Relaxed surfaces of Y3Au4Ga4 (Immm)

Miller indices refer to the conventional cell with roughly a = 3.6 Å, b = 4.5 Å, c = 28.1 Å. A slab's termination, or an adsorbate's site, needn't be the most stable one. Unless it was free, the lattice is the bulk crystal's, which may come from another functional.

A (114) slab with O2H added as an adsorbate (32 Au, 32 Ga, 1 H, 2 O and 24 Y atoms), relaxed in r2SCAN with the first 44 atoms held:
91
Lattice="11.4359 0 0 1.8387 14.9887 0 0 0 24.4296" pbc="T T F"
Au 5.272 6.238 6.622
Au 10.99 6.238 6.622
Ga 3.861 4.062 6.826
Ga 9.579 4.062 6.826
Au 3.304 10.461 6.826
Au 9.022 10.461 6.826
Ga 7.035 14.669 6.882
Ga 12.753 14.669 6.882
Ga 1.246 4.234 6.952
Ga 6.964 4.234 6.952
Y 2.383 7.5 6.958
Y 8.101 7.5 6.958
Ga 5.207 8.769 7.144
Ga 10.925 8.769 7.144
Y 6.204 11.808 7.181
Y 11.921 11.808 7.181
Y 2.615 1.128 7.308
Y 8.333 1.128 7.308
Au 3.238 13.139 7.614
Au 8.956 13.139 7.614
Au 5.482 2.129 7.67
Au 11.2 2.129 7.67
Au 2.705 5.404 9.007
Au 8.423 5.404 9.007
Au 6.738 9.488 9.144
Au 12.456 9.488 9.144
Ga 5.054 13.746 9.351
Ga 10.772 13.746 9.351
Y 5.564 6.557 9.475
Y 11.282 6.557 9.475
Ga 1.53 3.083 9.585
Ga 7.248 3.083 9.585
Ga 4.389 3.458 9.737
Ga 10.107 3.458 9.737
Y 3.879 10.765 9.661
Y 9.597 10.765 9.661
Y 2.195 14.973 9.848
Y 7.913 14.973 9.848
Ga 2.705 7.784 9.972
Ga 8.423 7.784 9.972
Au 6.738 12.042 10.178
Au 12.456 12.042 10.178
Au 3.215 1.138 10.315
Au 8.933 1.138 10.315
Au 11.798 4.281 11.643
Au 6.082 4.265 11.653
Au 4.329 8.37 11.835
Au 10.039 8.36 11.842
Y 3.16 5.419 12.004
Y 8.875 5.405 12.009
Y 7.151 9.655 12.137
Ga 2.5 12.589 12.146
Y 1.445 9.651 12.161
Ga 8.256 12.571 12.178
Ga 4.848 1.969 12.266
Ga 10.568 1.974 12.26
Y 5.432 13.895 12.393
Y 11.115 13.911 12.426
Ga 2.025 2.312 12.457
Ga 7.745 2.284 12.472
Ga 5.963 6.609 12.754
Ga 11.677 6.61 12.76
Au 6.456 0.013 12.917
Au 0.778 0.053 12.882
Au 10.042 10.934 12.95
Au 4.313 10.956 12.924
Au 3.846 3.344 14.291
Au 9.572 3.332 14.305
Au 2.196 7.325 14.287
Au 7.938 7.302 14.274
Ga 11.88 11.778 14.538
Ga 6.11 11.776 14.586
Y 1.018 4.348 14.68
Y 6.731 4.347 14.679
Y 4.962 8.632 14.788
Y 10.7 8.629 14.794
Ga 2.357 1.231 15.017
Ga 8.076 1.226 15.008
Ga 4.113 5.796 14.97
Ga 9.846 5.787 14.982
Au 2.167 9.993 15.036
Au 7.799 9.959 14.983
Y 3.111 13.019 15.029
Ga 5.483 1.45 15.137
Ga 11.228 1.465 15.171
Au 5.91 14.262 15.224
Au 11.689 14.276 15.232
Y 8.839 13.042 15.394
O 9.222 11.839 17.345
O 8.712 13.217 17.495
H 8.448 11.31 17.598

A (114) slab with CO2H added as an adsorbate (32 Au, 1 C, 32 Ga, 1 H, 2 O and 24 Y atoms), relaxed in r2SCAN with the first 44 atoms held:
92
Lattice="11.4359 0 0 1.8387 14.9887 0 0 0 24.4296" pbc="T T F"
Au 5.272 6.238 6.622
Au 10.99 6.238 6.622
Ga 3.861 4.062 6.826
Ga 9.579 4.062 6.826
Au 3.304 10.461 6.826
Au 9.022 10.461 6.826
Ga 7.035 14.669 6.882
Ga 12.753 14.669 6.882
Ga 1.246 4.234 6.952
Ga 6.964 4.234 6.952
Y 2.383 7.5 6.958
Y 8.101 7.5 6.958
Ga 5.207 8.769 7.144
Ga 10.925 8.769 7.144
Y 6.204 11.808 7.181
Y 11.921 11.808 7.181
Y 2.615 1.128 7.308
Y 8.333 1.128 7.308
Au 3.238 13.139 7.614
Au 8.956 13.139 7.614
Au 5.482 2.129 7.67
Au 11.2 2.129 7.67
Au 2.705 5.404 9.007
Au 8.423 5.404 9.007
Au 6.738 9.488 9.144
Au 12.456 9.488 9.144
Ga 5.054 13.746 9.351
Ga 10.772 13.746 9.351
Y 5.564 6.557 9.475
Y 11.282 6.557 9.475
Ga 1.53 3.083 9.585
Ga 7.248 3.083 9.585
Ga 4.389 3.458 9.737
Ga 10.107 3.458 9.737
Y 3.879 10.765 9.661
Y 9.597 10.765 9.661
Y 2.195 14.973 9.848
Y 7.913 14.973 9.848
Ga 2.705 7.784 9.972
Ga 8.423 7.784 9.972
Au 6.738 12.042 10.178
Au 12.456 12.042 10.178
Au 3.215 1.138 10.315
Au 8.933 1.138 10.315
Au 6.106 4.31 11.62
Au 11.836 4.307 11.612
Au 4.348 8.397 11.814
Au 10.023 8.379 11.843
Ga 8.435 12.646 11.931
Ga 2.702 12.651 11.945
Y 8.889 5.409 12.033
Y 3.192 5.433 12.073
Ga 4.877 2.012 12.25
Y 1.444 9.686 12.169
Y 7.153 9.705 12.18
Ga 10.594 2.009 12.256
Ga 2.056 2.316 12.441
Y 11.226 13.878 12.444
Ga 7.768 2.322 12.451
Y 5.513 13.889 12.45
Ga 11.67 6.625 12.741
Au 0.817 0.063 12.83
Au 6.539 0.058 12.82
Ga 5.945 6.609 12.814
Au 4.332 10.975 12.945
Au 10.042 10.954 12.967
Au 7.964 7.376 14.205
Au 3.79 3.235 14.319
Au 9.506 3.324 14.308
Au 2.149 7.381 14.277
Y 0.925 4.273 14.653
Y 6.676 4.265 14.765
Y 4.919 8.67 14.823
Y 10.727 8.653 14.815
Ga 5.864 11.667 14.907
Ga 11.593 11.694 14.894
Ga 2.255 1.179 15.039
Ga 7.993 1.204 15.029
Ga 3.877 5.689 14.992
Ga 9.82 5.808 14.982
Au 7.816 10.027 15.039
Au 2.106 10.055 15.031
Y 2.947 13.018 14.973
Y 8.663 13.009 14.963
Ga 5.412 1.31 15.093
Ga 11.104 1.36 15.099
Au 5.775 14.183 15.341
Au 11.495 14.21 15.324
C 5.292 6.063 16.376
O 6.205 5.287 16.741
O 5.445 7.39 16.821
H 6.331 7.468 17.224

A (114) slab with CO2H added as an adsorbate (32 Au, 1 C, 32 Ga, 1 H, 2 O and 24 Y atoms), relaxed in r2SCAN with the first 44 atoms held:
92
Lattice="11.4359 0 0 1.8387 14.9887 0 0 0 24.4296" pbc="T T F"
Au 5.272 6.238 6.622
Au 10.99 6.238 6.622
Ga 3.861 4.062 6.826
Ga 9.579 4.062 6.826
Au 3.304 10.461 6.826
Au 9.022 10.461 6.826
Ga 7.035 14.669 6.882
Ga 12.753 14.669 6.882
Ga 1.246 4.234 6.952
Ga 6.964 4.234 6.952
Y 2.383 7.5 6.958
Y 8.101 7.5 6.958
Ga 5.207 8.769 7.144
Ga 10.925 8.769 7.144
Y 6.204 11.808 7.181
Y 11.921 11.808 7.181
Y 2.615 1.128 7.308
Y 8.333 1.128 7.308
Au 3.238 13.139 7.614
Au 8.956 13.139 7.614
Au 5.482 2.129 7.67
Au 11.2 2.129 7.67
Au 2.705 5.404 9.007
Au 8.423 5.404 9.007
Au 6.738 9.488 9.144
Au 12.456 9.488 9.144
Ga 5.054 13.746 9.351
Ga 10.772 13.746 9.351
Y 5.564 6.557 9.475
Y 11.282 6.557 9.475
Ga 1.53 3.083 9.585
Ga 7.248 3.083 9.585
Ga 4.389 3.458 9.737
Ga 10.107 3.458 9.737
Y 3.879 10.765 9.661
Y 9.597 10.765 9.661
Y 2.195 14.973 9.848
Y 7.913 14.973 9.848
Ga 2.705 7.784 9.972
Ga 8.423 7.784 9.972
Au 6.738 12.042 10.178
Au 12.456 12.042 10.178
Au 3.215 1.138 10.315
Au 8.933 1.138 10.315
Au 6.092 4.283 11.647
Au 11.803 4.25 11.656
Au 10.057 8.362 11.836
Au 4.307 8.353 11.864
Y 3.176 5.386 12.003
Y 8.886 5.402 12.006
Ga 2.567 12.579 12.124
Y 7.14 9.631 12.165
Y 1.461 9.676 12.188
Ga 8.201 12.582 12.153
Ga 4.864 1.98 12.263
Ga 10.568 1.958 12.265
Y 5.429 13.945 12.405
Y 11.157 13.87 12.397
Ga 2.042 2.286 12.486
Ga 7.76 2.31 12.469
Ga 11.7 6.603 12.727
Ga 5.953 6.62 12.78
Au 0.759 0.029 12.898
Au 6.506 0.051 12.873
Au 4.343 10.934 12.934
Au 10.016 10.951 12.905
Au 2.234 7.345 14.232
Au 3.862 3.303 14.322
Au 9.583 3.332 14.306
Au 7.943 7.315 14.271
Ga 6.241 11.782 14.447
Ga 11.819 11.705 14.585
Y 1.027 4.345 14.674
Y 6.734 4.342 14.681
Y 10.803 8.653 14.78
Ga 2.363 1.181 15.034
Ga 8.108 1.191 15.007
Ga 4.108 5.785 14.957
Ga 9.86 5.805 14.967
Y 4.993 8.637 14.96
Au 7.959 9.988 15.011
Y 8.863 13.023 15.018
Y 3.115 12.98 15.1
Ga 5.528 1.423 15.176
Ga 11.219 1.433 15.168
Au 2.15 9.984 15.169
Au 11.697 14.222 15.233
Au 5.958 14.234 15.262
C 3.752 10.468 16.558
O 4.641 9.717 16.99
O 3.746 11.746 17.127
H 4.533 11.846 17.698

A (114) slab with CO2H added as an adsorbate (32 Au, 1 C, 32 Ga, 1 H, 2 O and 24 Y atoms), relaxed in r2SCAN with the first 44 atoms held:
92
Lattice="11.4359 0 0 1.8387 14.9887 0 0 0 24.4296" pbc="T T F"
Au 5.272 6.238 6.622
Au 10.99 6.238 6.622
Ga 3.861 4.062 6.826
Ga 9.579 4.062 6.826
Au 3.304 10.461 6.826
Au 9.022 10.461 6.826
Ga 7.035 14.669 6.882
Ga 12.753 14.669 6.882
Ga 1.246 4.234 6.952
Ga 6.964 4.234 6.952
Y 2.383 7.5 6.958
Y 8.101 7.5 6.958
Ga 5.207 8.769 7.144
Ga 10.925 8.769 7.144
Y 6.204 11.808 7.181
Y 11.921 11.808 7.181
Y 2.615 1.128 7.308
Y 8.333 1.128 7.308
Au 3.238 13.139 7.614
Au 8.956 13.139 7.614
Au 5.482 2.129 7.67
Au 11.2 2.129 7.67
Au 2.705 5.404 9.007
Au 8.423 5.404 9.007
Au 6.738 9.488 9.144
Au 12.456 9.488 9.144
Ga 5.054 13.746 9.351
Ga 10.772 13.746 9.351
Y 5.564 6.557 9.475
Y 11.282 6.557 9.475
Ga 1.53 3.083 9.585
Ga 7.248 3.083 9.585
Ga 4.389 3.458 9.737
Ga 10.107 3.458 9.737
Y 3.879 10.765 9.661
Y 9.597 10.765 9.661
Y 2.195 14.973 9.848
Y 7.913 14.973 9.848
Ga 2.705 7.784 9.972
Ga 8.423 7.784 9.972
Au 6.738 12.042 10.178
Au 12.456 12.042 10.178
Au 3.215 1.138 10.315
Au 8.933 1.138 10.315
Au 6.084 4.281 11.653
Au 11.798 4.251 11.658
Au 10.062 8.37 11.828
Au 4.311 8.361 11.863
Y 3.165 5.395 12.004
Y 8.881 5.419 12.006
Y 7.157 9.626 12.168
Y 1.445 9.662 12.154
Ga 2.528 12.575 12.173
Ga 8.206 12.581 12.155
Ga 4.863 1.97 12.259
Ga 10.577 1.956 12.261
Y 5.418 13.932 12.408
Y 11.157 13.899 12.394
Ga 2.047 2.29 12.485
Ga 7.759 2.315 12.462
Ga 11.69 6.598 12.746
Ga 5.949 6.623 12.781
Au 0.762 0.027 12.912
Au 6.51 0.054 12.874
Au 4.348 10.949 12.928
Au 10.026 10.957 12.913
Au 3.88 3.314 14.316
Au 9.588 3.319 14.293
Au 2.241 7.259 14.266
Au 7.908 7.308 14.308
Ga 6.258 11.808 14.439
Ga 11.846 11.773 14.55
Y 1.029 4.344 14.68
Y 6.761 4.338 14.683
Y 10.671 8.61 14.775
Y 4.949 8.721 14.935
Ga 2.372 1.205 15.031
Ga 8.121 1.182 15
Ga 4.16 5.785 14.971
Ga 9.834 5.772 14.974
Au 1.981 9.877 15.027
Au 7.909 9.986 15.032
Y 8.881 13.037 15.021
Ga 11.233 1.449 15.182
Ga 5.555 1.45 15.19
Y 3.171 12.942 15.181
Au 11.729 14.242 15.249
Au 5.981 14.276 15.231
C 4.173 10.302 16.775
O 3.853 11.531 16.763
O 4.156 9.741 17.993
H 3.884 10.415 18.645

A (114) slab with CO2H added as an adsorbate (32 Au, 1 C, 32 Ga, 1 H, 2 O and 24 Y atoms), relaxed in r2SCAN with the first 44 atoms held:
92
Lattice="11.4359 0 0 1.8387 14.9887 0 0 0 24.4296" pbc="T T F"
Au 5.272 6.238 6.622
Au 10.99 6.238 6.622
Ga 3.861 4.062 6.826
Ga 9.579 4.062 6.826
Au 3.304 10.461 6.826
Au 9.022 10.461 6.826
Ga 7.035 14.669 6.882
Ga 12.753 14.669 6.882
Ga 1.246 4.234 6.952
Ga 6.964 4.234 6.952
Y 2.383 7.5 6.958
Y 8.101 7.5 6.958
Ga 5.207 8.769 7.144
Ga 10.925 8.769 7.144
Y 6.204 11.808 7.181
Y 11.921 11.808 7.181
Y 2.615 1.128 7.308
Y 8.333 1.128 7.308
Au 3.238 13.139 7.614
Au 8.956 13.139 7.614
Au 5.482 2.129 7.67
Au 11.2 2.129 7.67
Au 2.705 5.404 9.007
Au 8.423 5.404 9.007
Au 6.738 9.488 9.144
Au 12.456 9.488 9.144
Ga 5.054 13.746 9.351
Ga 10.772 13.746 9.351
Y 5.564 6.557 9.475
Y 11.282 6.557 9.475
Ga 1.53 3.083 9.585
Ga 7.248 3.083 9.585
Ga 4.389 3.458 9.737
Ga 10.107 3.458 9.737
Y 3.879 10.765 9.661
Y 9.597 10.765 9.661
Y 2.195 14.973 9.848
Y 7.913 14.973 9.848
Ga 2.705 7.784 9.972
Ga 8.423 7.784 9.972
Au 6.738 12.042 10.178
Au 12.456 12.042 10.178
Au 3.215 1.138 10.315
Au 8.933 1.138 10.315
Au 6.08 4.289 11.646
Au 11.793 4.244 11.663
Au 10.05 8.37 11.834
Au 4.305 8.358 11.865
Y 3.158 5.386 12.002
Y 8.872 5.428 12.006
Y 1.43 9.652 12.127
Ga 2.568 12.573 12.139
Y 7.137 9.627 12.174
Ga 8.195 12.578 12.167
Ga 10.573 1.945 12.266
Ga 4.859 1.976 12.26
Ga 7.752 2.322 12.448
Y 5.417 13.944 12.409
Y 11.153 13.88 12.393
Ga 2.034 2.271 12.492
Ga 11.683 6.598 12.746
Ga 5.931 6.619 12.794
Au 0.74 0.005 12.938
Au 6.515 0.059 12.86
Au 10.033 10.96 12.919
Au 4.319 10.92 12.986
Au 3.864 3.294 14.325
Au 9.574 3.332 14.281
Au 2.237 7.269 14.257
Au 7.897 7.318 14.306
Ga 6.252 11.811 14.428
Ga 11.786 11.769 14.628
Y 1.023 4.346 14.68
Y 6.744 4.332 14.679
Y 10.661 8.608 14.782
Au 1.995 9.91 14.94
Ga 2.346 1.192 15.037
Ga 8.118 1.188 14.987
Ga 4.138 5.767 14.969
Ga 9.825 5.778 14.971
Y 4.95 8.685 14.992
Au 7.921 10 15.03
Y 8.856 13.061 15.03
Ga 5.549 1.434 15.192
Ga 11.208 1.462 15.177
Y 3.169 12.896 15.205
Au 11.724 14.247 15.244
Au 5.955 14.269 15.247
O 4.647 9.722 16.949
O 3.783 11.782 17.035
C 4.295 10.761 17.558
H 4.446 10.78 18.647

A (118) slab (20 Au, 20 Ga and 15 Y atoms), relaxed in r2SCAN with the first 17 atoms held:
55
Lattice="5.7179 0 0 0.8184 17.878 0 0 0 25.7778" pbc="T T F"
Ga 1.685 11.967 11.275
Y 5.564 3.284 11.483
Au 3.369 10.096 11.57
Au 1.02 6.184 12.022
Y 4.544 12.996 12.109
Ga 2.705 4.313 12.316
Ga 5.718 16.037 12.762
Au 0.356 0.547 12.886
Y 3.879 7.255 12.889
Au 1.685 13.963 12.892
Ga 2.859 16.351 13.016
Ga 5.054 10.196 13.461
Y 3.215 1.514 13.669
Au 1.02 8.325 13.756
Au 4.389 4.414 14.208
Y 2.195 11.225 14.295
Ga 0.356 2.543 14.502
Y 3.722 16.736 8.04
Au 5.85 9.617 8.121
Ga 4.076 1.692 8.258
Ga 1.519 7.525 8.317
Ga 1.452 1.823 8.355
Au 0.849 17.443 8.422
Au 5.446 3.813 8.647
Y 2.888 10.827 8.732
Ga 3.721 13.704 9.017
Y 2.576 4.911 9.317
Au 5.613 12.035 9.415
Ga 5.444 6.173 9.691
Au 3.569 7.894 9.816
Y 1.088 14.814 9.885
Ga 1.582 -0.001 10.6
Ga 4.436 0.214 10.716
Au 2.769 2.294 10.789
Au 3.983 15.672 10.757
Y 0.564 9.067 10.903
Y 1.477 5.443 14.875
Au 4.989 12.216 14.989
Au 4.593 16.715 15.021
Ga 3.322 14.295 15.061
Ga 6.176 14.511 15.178
Y 1.771 17.574 15.893
Au 4.19 6.615 15.961
Ga 2.314 8.336 16.087
Au 2.146 2.474 16.363
Y 5.182 9.598 16.461
Ga 4.037 0.805 16.761
Y 4.87 3.682 17.046
Au 2.312 10.697 17.13
Ga 0.589 12.686 17.423
Au 2.01 14.945 17.355
Ga 0.521 6.985 17.461
Ga 3.683 12.817 17.52
Au 1.909 4.892 17.656
Y 4.855 15.651 17.738

A (109) slab (20 Au, 20 Ga and 15 Y atoms), relaxed in r2SCAN with the first 21 atoms held:
55
Lattice="4.3891 0 0 -2.1946 21.5632 0 0 0 27.9772" pbc="T T F"
Au 0 8.063 11.755
Au 2.195 17.916 12.074
Y 0 15.713 12.303
Ga 2.195 20.563 12.372
Ga 2.195 13.458 12.471
Ga 2.195 4.443 13.146
Ga 0 18.902 13.244
Y 0 2.189 13.313
Au 0 21.549 13.542
Au 0 9.838 13.861
Y 2.195 7.549 13.989
Au 0 5.261 14.116
Au 2.195 15.113 14.435
Y 0 12.91 14.664
Ga 2.195 17.76 14.733
Ga 2.195 10.656 14.832
Ga 2.195 1.64 15.507
Ga 0 16.099 15.605
Y 2.195 20.949 15.675
Au 0 18.746 15.903
Au 0 7.035 16.223
Ga 0 4.44 8.12
Y 0 7.667 8.521
Ga 2.195 9.667 8.697
Au 2.195 5.494 8.819
Y 2.195 13.044 9.42
Au 0 15.295 9.435
Au 0 10.71 9.518
Ga 0 2.351 9.603
Ga 2.195 0.777 9.674
Ga 2.195 16.419 9.945
Au 2.195 21.194 9.913
Y 0 19.088 10.254
Ga 2.195 7.456 10.593
Au 2.195 2.972 11.053
Y 0 5.163 11.117
Au 0 12.734 11.432
Y 2.195 10.423 11.771
Y 2.195 4.675 16.206
Au 0 2.364 16.545
Y 0 9.936 16.86
Au 2.195 12.127 16.924
Ga 2.195 7.643 17.384
Y 2.195 17.574 17.723
Ga 0 20.243 18.033
Au 0 15.468 18.064
Ga 2.195 14.322 18.303
Ga 0 12.748 18.374
Au 0 4.389 18.459
Au 2.195 21.367 18.542
Y 2.195 2.055 18.557
Au 2.195 9.605 19.158
Ga 2.195 5.432 19.281
Y 0 7.431 19.456
Ga 0 10.659 19.857

A (116) slab (20 Au, 20 Ga and 15 Y atoms), relaxed in r2SCAN with the first 22 atoms held:
55
Lattice="5.7179 0 0 -1.5304 16.2551 0 0 0 27.1773" pbc="T T F"
Ga 2.705 5.961 11.428
Y 3.879 8.953 11.599
Ga -0.664 11.944 11.771
Au 1.02 10.13 12.315
Au 0.356 2.305 12.498
Y 2.195 13.076 12.459
Ga 3.369 16.177 12.697
Ga 2.041 0.267 12.906
Y 3.215 3.369 13.145
Au -0.664 14.14 13.105
Au 4.389 6.315 13.289
Ga 0.356 4.5 13.832
Y 1.53 7.492 14.004
Ga 2.705 10.484 14.175
Au 4.389 8.669 14.719
Au 3.725 0.845 14.903
Y -0.154 11.615 14.863
Ga 1.02 14.717 15.101
Ga 3.879 15.062 15.311
Y 0.866 1.908 15.549
Au 2.705 12.679 15.509
Au 2.041 4.855 15.693
Ga 4.103 2.833 7.697
Ga 1.461 3.038 7.839
Y 2.926 0.007 7.942
Au -0.307 5.034 7.853
Au 0.064 0.79 8.243
Y 2.507 6.231 8.389
Ga -0.38 7.48 8.603
Au 3.403 9.157 8.749
Y 0.526 10.491 9.32
Ga 1.432 13.39 9.302
Au 3.275 11.687 9.914
Y -1.251 14.574 10.006
Au 2.891 3.805 10.103
Ga 1.624 1.522 10.325
Ga 4.461 1.703 10.4
Au 1.082 7.821 10.699
Y -0.036 4.831 10.75
Au 1.64 15.565 10.769
Y 4.864 5.943 16.248
Ga 3.61 2.913 16.43
Ga 0.037 9.003 16.999
Au 1.914 7.288 17.104
Y 2.93 10.297 17.254
Au -0.068 15.681 17.349
Au 0.088 11.485 17.731
Ga 4.139 13.517 17.728
Ga 1.52 13.637 17.84
Y 4.34 0.315 17.905
Au -0.188 3.235 18.101
Ga 1.789 1.713 18.522
Y 2.495 4.616 18.629
Ga 3.951 7.861 18.594
Au -0.445 5.792 19.083

A (107) slab (16 Au, 16 Ga and 12 Y atoms), relaxed in r2SCAN with the first 22 atoms held:
44
Lattice="4.3891 0 0 -2.1946 18.9085 0 0 0 24.4502" pbc="T T F"
Ga 0 5.252 10.343
Au 0 2.588 10.377
Ga 2.195 10.749 10.43
Au 0 16.191 10.467
Y 2.195 0.431 10.879
Y 0 8.534 10.878
Y 2.195 13.936 10.879
Au 0 11.681 11.291
Ga 2.195 17.124 11.327
Ga 2.195 3.712 11.415
Au 2.195 6.376 11.38
Ga 0 2.766 13.035
Au 0 0.102 13.07
Ga 2.195 8.263 13.123
Au 0 13.705 13.159
Y 0 6.048 13.571
Y 2.195 11.45 13.571
Y 0 16.853 13.572
Au 0 9.195 13.983
Ga 2.195 14.638 14.02
Ga 2.195 1.226 14.108
Au 2.195 3.89 14.073
Ga 2.195 6.401 7.484
Ga 0 7.898 7.662
Au 0 5.195 7.797
Ga 2.195 12.998 7.905
Au 0 18.545 8.086
Y 0 11.037 8.246
Y 2.195 3.193 8.313
Ga 0 0.829 8.442
Y 2.195 16.408 8.357
Au 2.195 8.828 8.648
Au 0 14.111 8.638
Au 0 11.276 15.813
Au 2.195 16.558 15.802
Ga 2.195 5.649 16.008
Y 0 3.286 16.137
Y 2.195 8.979 16.094
Y 0 14.35 16.204
Au 0 6.841 16.364
Ga 2.195 12.388 16.545
Au 2.195 1.284 16.653
Ga 0 17.489 16.788
Ga 0 0.077 16.966

A (116) slab (40 Au, 40 Ga and 30 Y atoms), relaxed in r2SCAN with the first 44 atoms held:
110
Lattice="5.7179 0 0 2.6571 32.5102 0 0 0 27.3213" pbc="T T F"
Ga 5.718 6.109 11.361
Ga 4.188 22.365 11.361
Au 4.544 3.727 11.56
Y 1.174 9.211 11.599
Au 3.013 19.982 11.56
Y 5.362 25.466 11.599
Au 2.349 12.157 11.743
Au 6.536 28.412 11.743
Ga 4.033 10.342 12.287
Ga 2.503 26.597 12.287
Y 5.208 13.334 12.459
Y 3.677 29.589 12.459
Ga 2.195 0.071 12.63
Ga 6.382 16.326 12.63
Au 2.349 14.511 13.174
Au 6.536 30.766 13.174
Y 5.054 1.202 13.318
Y 3.523 17.457 13.318
Au 1.685 6.686 13.357
Au 5.872 22.942 13.357
Ga 0.51 4.304 13.556
Ga 4.698 20.559 13.556
Ga 3.369 4.649 13.765
Ga 1.839 20.904 13.765
Au 2.195 2.266 13.964
Y 4.544 7.75 14.004
Au 6.382 18.521 13.964
Y 3.013 24.005 14.004
Au 5.718 10.696 14.148
Au 4.188 26.952 14.148
Ga 1.685 8.882 14.691
Ga 5.872 25.137 14.691
Y 2.859 11.874 14.863
Y 7.046 28.129 14.863
Ga 4.033 14.865 15.034
Ga 8.221 31.12 15.034
Au 5.718 13.051 15.578
Au 4.188 29.306 15.578
Y 6.892 15.997 15.722
Y 5.362 32.252 15.722
Au 5.054 5.226 15.762
Au 3.523 21.481 15.762
Ga 3.879 2.843 15.96
Ga 2.349 19.098 15.96
Y 2.719 32.482 7.945
Ga 0.902 2.773 8.024
Ga 4.812 19.143 8.096
Au 2.815 1.029 8.409
Ga 3.603 23.529 8.525
Y 3.992 4.252 8.565
Ga 5.252 7.185 8.608
Y 2.324 20.609 8.585
Ga 2.623 7.344 8.72
Au 0.923 9.369 8.735
Au 6.72 17.644 8.723
Ga 6.718 23.678 8.692
Au 5.002 25.684 8.758
Au 1.135 5.128 9.096
Au 5.197 21.511 9.1
Y 3.77 10.572 9.281
Y 7.836 26.879 9.255
Au 3.018 29.81 9.425
Ga 6.625 11.79 9.602
Au 4.74 13.499 9.595
Ga 4.897 28.068 9.726
Ga 3.2 17.876 9.935
Ga 4.697 1.675 10.048
Y 5.983 31.07 10.111
Y 1.956 14.868 10.172
Au 4.747 16.04 10.71
Au 3.125 32.239 10.823
Y 1.755 2.707 11
Au 4.061 8.135 11.007
Au 2.539 24.41 10.986
Ga 2.855 5.815 11.097
Y 5.898 19.027 11.06
Ga 7.023 22.117 11.082
Ga 1.024 3.137 16.225
Ga 5.232 19.346 16.239
Au 5.537 0.817 16.315
Y 2.124 6.246 16.322
Au 3.997 17.052 16.335
Y 6.356 22.436 16.261
Au 3.412 9.224 16.498
Au 7.507 25.423 16.611
Y 4.58 26.595 17.149
Y 6.271 10.393 17.21
Ga 4.9 7.277 17.274
Ga 3.337 23.587 17.386
Ga 1.64 13.395 17.596
Au 7.514 27.964 17.727
Ga 5.629 29.672 17.719
Au 3.519 11.653 17.897
Y 2.767 30.891 18.04
Y 4.419 14.584 18.066
Au 2.744 3.824 18.225
Au 7.057 19.952 18.221
Ga 1.256 1.608 18.602
Au 1.534 15.779 18.564
Ga 5.536 17.784 18.629
Au 5.534 23.819 18.599
Au 5.613 32.094 18.586
Ga 4.346 1.767 18.713
Y 4.212 20.854 18.736
Y 5.606 4.7 18.757
Ga 2.933 17.934 18.796
Au 1.065 7.924 18.912
Ga 7.442 22.32 19.226
Ga 2.977 6.179 19.297
Y 3.817 8.981 19.376

A (219) slab (32 Au, 32 Ga and 24 Y atoms), relaxed in r2SCAN with the first 33 atoms held:
88
Lattice="9.5125 0 0 -3.9577 15.84 0 0 0 27.0209" pbc="T T F"
Au 6.353 11.884 11.395
Ga 4.328 13.632 11.401
Ga -2.453 14.392 11.949
Au 8.992 0.3 11.956
Y 2.21 1.798 12.099
Ga 4.942 3.365 12.205
Au 2.916 4.884 12.337
Y 5.647 6.498 12.417
Au -1.134 8.112 12.497
Ga 6.353 9.631 12.629
Y -0.428 11.199 12.734
Au 2.303 12.697 12.878
Ga 0.278 14.444 12.884
Au 4.942 1.112 13.439
Ga 3.009 15.205 13.432
Y 7.673 2.61 13.582
Ga 0.891 4.178 13.688
Au -1.134 5.696 13.82
Y 1.597 7.311 13.9
Au 4.328 8.925 13.98
Ga 2.303 10.444 14.112
Y 5.034 12.011 14.217
Au -1.747 13.509 14.361
Ga -3.772 15.257 14.367
Ga 2.916 0.177 14.915
Au 0.891 1.925 14.922
Y 3.622 3.422 15.065
Ga 6.353 4.99 15.171
Au 4.328 6.509 15.303
Y 7.059 8.123 15.383
Au 0.278 9.737 15.463
Ga -1.747 11.256 15.595
Y 0.984 12.823 15.7
Ga 7.973 1.144 7.938
Y 1.089 15.063 7.943
Au 5.803 2.367 8.211
Y 8.406 4.099 8.189
Ga 2.712 12.164 8.261
Au 1.501 5.814 8.416
Y 2.187 8.826 8.361
Ga -0.417 7.497 8.458
Au 4.7 10.416 8.654
Ga 5.661 12.785 8.812
Au 3.735 14.569 8.925
Y 0.868 0.022 9.225
Ga 3.579 1.722 9.22
Au 1.566 3.211 9.402
Y 4.201 4.792 9.548
Ga -1.321 12.845 9.516
Au 7.017 6.515 9.567
Ga 4.952 7.998 9.602
Y -2.014 9.668 9.708
Au 0.689 11.135 9.728
Au -0.428 15.216 10.399
Ga 1.606 13.467 10.459
Ga -0.568 2.434 10.59
Y 6.227 0.868 10.75
Au 6.942 4.006 10.782
Au 2.856 7.288 10.91
Ga 0.732 8.779 10.922
Y 0.148 5.609 11.063
Y 3.505 10.38 11.291
Ga 5.622 0.263 15.905
Au 3.705 14.338 15.874
Ga 8.351 1.077 16.305
Au 6.342 2.721 16.349
Y -0.358 4.257 16.551
Ga 2.266 5.775 16.678
Au 0.227 7.306 16.794
Y 3.016 8.976 16.776
Au 5.681 10.537 16.88
Ga 3.667 12.001 17.06
Y -3.103 13.7 17.154
Au -0.312 14.995 17.383
Ga 1.759 0.881 17.685
Au 2.4 3.41 17.784
Y 5.067 4.974 17.942
Au 5.711 7.983 17.974
Ga 4.457 1.69 18.09
Y -1.154 9.751 18.138
Ga 7.743 6.459 18.162
Au 1.476 11.397 18.196
Ga -0.697 12.658 18.475
Y 2.35 14.504 18.526
Au 8.916 0.192 18.62
Au 7.704 4.063 19.077
Ga 6.82 1.677 19.159
Ga 0.319 2.59 19.251
